Relaxed structures: R-3m RbLaO2(10-14) on P42/nmc HfO2(100)

2 cells of RbLaO2(10-14) on 3 of HfO2(100), with [1-210] along [010]; the film is strained by −0.7% and −4.2% in the plane and +2.1% along its normal. The learned potential PET-MAD placed the film on the substrate, for up to three pairs of terminations. DFT then relaxed up to 6 Å on each side of the interface, with the rest of the substrate held and the rest of the film rigid, and the same atoms of each slab alone.

The interface (33 Hf, 14 La, 94 O and 14 Rb atoms), relaxed in r2SCAN+rVV10:
155
Lattice="3.5642 0 0 0 15.4569 0 0 0 50.4" pbc="T T F"
O 1.782 0.911 6.585
O 1.782 6.063 6.585
O 1.782 11.215 6.585
O 1.781 3.343 6.65
O 1.781 8.495 6.65
O 1.781 13.647 6.65
Hf 3.564 2.046 6.925
Hf 3.564 7.199 6.925
Hf 3.564 12.351 6.925
Hf 1.782 4.676 8.189
Hf 1.782 9.829 8.189
Hf 1.782 14.981 8.189
O 0.001 0.693 8.437
O 0.001 5.846 8.437
O 0.001 10.998 8.437
O 3.563 3.313 8.483
O 3.563 8.465 8.483
O 3.563 13.618 8.483
O 1.78 4.135 10.25
O 1.78 9.288 10.25
O 1.78 14.44 10.25
O 1.782 1.568 10.406
Hf 0.002 2.522 10.416
O 1.782 6.72 10.406
Hf 0.002 7.675 10.416
O 1.782 11.872 10.406
Hf 0.002 12.827 10.416
Hf 1.782 0 12.089
O 0 1.038 12.089
O 0 3.615 12.089
Hf 1.782 5.152 12.089
O 0 6.191 12.089
O 0 8.767 12.089
Hf 1.782 10.305 12.089
O 0 11.343 12.089
O 0 13.919 12.089
O 1.782 1.538 13.871
Hf 0 2.576 13.871
O 1.782 4.114 13.871
O 1.782 6.69 13.871
Hf 0 7.729 13.871
O 1.782 9.266 13.871
O 1.782 11.843 13.871
Hf 0 12.881 13.871
O 1.782 14.419 13.871
Hf 1.782 0 15.653
O 0 1.038 15.653
O 0 3.615 15.653
Hf 1.782 5.152 15.653
O 0 6.191 15.653
O 0 8.767 15.653
Hf 1.782 10.305 15.653
O 0 11.343 15.653
O 0 13.919 15.653
O 1.782 1.538 17.436
Hf 0 2.576 17.436
O 1.782 4.114 17.436
O 1.782 6.69 17.436
Hf 0 7.729 17.436
O 1.782 9.266 17.436
O 1.782 11.843 17.436
Hf 0 12.881 17.436
O 1.782 14.419 17.436
Hf 1.782 0 19.218
O 0 1.038 19.218
O 0 3.615 19.218
Hf 1.782 5.152 19.218
O 0 6.191 19.218
O 0 8.767 19.218
Hf 1.782 10.305 19.218
O 0 11.343 19.218
O 0 13.919 19.218
O 1.782 6.732 20.918
Hf 0 12.832 20.942
O 1.782 1.524 21.006
Hf 0 2.551 20.951
O 1.782 4.091 20.998
Hf 0.001 7.717 20.965
O 1.782 11.86 20.992
O 1.782 14.417 20.977
O 1.781 9.33 21.067
O 0.001 6.032 22.711
O 0 13.857 22.745
O 0 0.961 22.831
O 0 3.519 22.8
O 3.563 8.685 22.821
Hf 1.782 15.314 22.822
Hf 1.782 4.88 22.927
O 3.564 11.255 22.938
Hf 1.782 10.143 23.042
Hf 0.001 7.349 24.359
Hf 0 2.33 24.509
O 1.783 6.294 24.478
Hf 0 12.833 24.496
O 1.782 14.153 24.505
O 1.782 1.2 24.577
O 1.782 3.666 24.627
O 1.781 8.831 24.67
O 1.782 11.652 24.779
O 0.001 7.129 26.468
O 0 13.852 26.502
La 1.782 0.044 26.596
O 0 1.872 26.623
Rb 1.79 4.865 26.855
La 1.782 8.636 27.033
Rb 1.782 12.052 27.486
O 0 10.008 27.665
O 1.782 0.553 29.231
La 0 2.133 29.531
O 1.782 8.218 29.569
Rb 0 6.031 29.77
O 1.782 3.682 29.941
Rb 0 13.763 29.878
La 0 9.814 29.968
O 1.782 11.503 30.236
O 0.001 2.256 32.318
O 0.001 9.984 32.318
Rb 1.782 0.017 32.59
La 1.781 3.876 32.585
Rb 1.782 7.745 32.59
La 1.781 11.604 32.585
O 3.562 5.498 32.856
O 3.562 13.226 32.856
O 1.784 4.023 35.062
O 1.784 11.752 35.062
Rb 0 1.784 35.333
La 3.563 5.643 35.329
Rb 0 9.512 35.333
La 3.563 13.371 35.329
O 1.78 7.265 35.599
O 1.78 14.994 35.599
O 0.001 5.79 37.805
O 0.001 13.519 37.805
Rb 1.782 3.551 38.077
La 1.781 7.41 38.072
Rb 1.782 11.279 38.077
La 1.781 15.138 38.072
O 3.562 1.304 38.343
O 3.562 9.032 38.343
O 1.785 7.536 40.533
O 1.785 15.265 40.533
Rb 0.004 5.314 40.797
Rb 0.004 13.043 40.797
La 3.562 1.384 40.855
La 3.562 9.113 40.855
O 1.782 3.029 41.107
O 1.782 10.757 41.107
O 0.003 1.595 43.256
O 0.003 9.323 43.256
La 1.78 3.273 43.463
La 1.78 11.001 43.463
O 0 4.775 43.586
O 0 12.503 43.586
Rb 1.787 7.053 43.833
Rb 1.787 14.782 43.833

The strained slab of R-3m RbLaO2(10-14) alone (14 La, 28 O and 14 Rb atoms), relaxed in r2SCAN+rVV10:
56
Lattice="3.5642 0 0 0 15.4569 0 0 0 30.24" pbc="T T F"
Rb 1.784 4.191 6.696
Rb 1.784 11.92 6.696
O 0 6.487 6.861
O 0 14.215 6.861
La 1.782 0.265 6.987
La 1.782 7.993 6.987
O 0 1.924 7.179
O 0 9.652 7.179
O 1.782 0.495 9.325
O 1.782 8.223 9.325
La 0 2.141 9.604
La 0 9.87 9.604
Rb 0.001 5.964 9.668
Rb 0.001 13.693 9.668
O 1.783 3.72 9.902
O 1.783 11.449 9.902
O 0.002 2.244 12.108
O 0.002 9.973 12.108
Rb 1.782 0.005 12.38
La 1.782 3.864 12.375
Rb 1.782 7.733 12.38
La 1.782 11.592 12.375
O 3.562 5.486 12.646
O 3.562 13.214 12.646
O 1.784 4.011 14.852
O 1.784 11.74 14.852
Rb 0 1.772 15.123
La 3.564 5.631 15.119
Rb 0 9.5 15.123
La 3.564 13.359 15.119
O 1.78 7.253 15.39
O 1.78 14.982 15.39
O 0.002 5.778 17.595
O 0.002 13.507 17.595
Rb 1.782 3.539 17.867
La 1.782 7.398 17.862
Rb 1.782 11.267 17.867
La 1.782 15.126 17.862
O 3.562 1.292 18.133
O 3.562 9.02 18.133
O 1.785 7.524 20.323
O 1.785 15.253 20.323
La 3.562 1.372 20.645
Rb 0.005 5.302 20.587
La 3.562 9.101 20.645
Rb 0.005 13.031 20.587
O 1.782 3.017 20.897
O 1.782 10.745 20.897
O 0.004 1.583 23.046
O 0.004 9.311 23.046
La 1.78 3.261 23.253
La 1.78 10.99 23.253
O 0 4.763 23.376
O 0 12.491 23.376
Rb 1.787 7.041 23.623
Rb 1.787 14.77 23.623
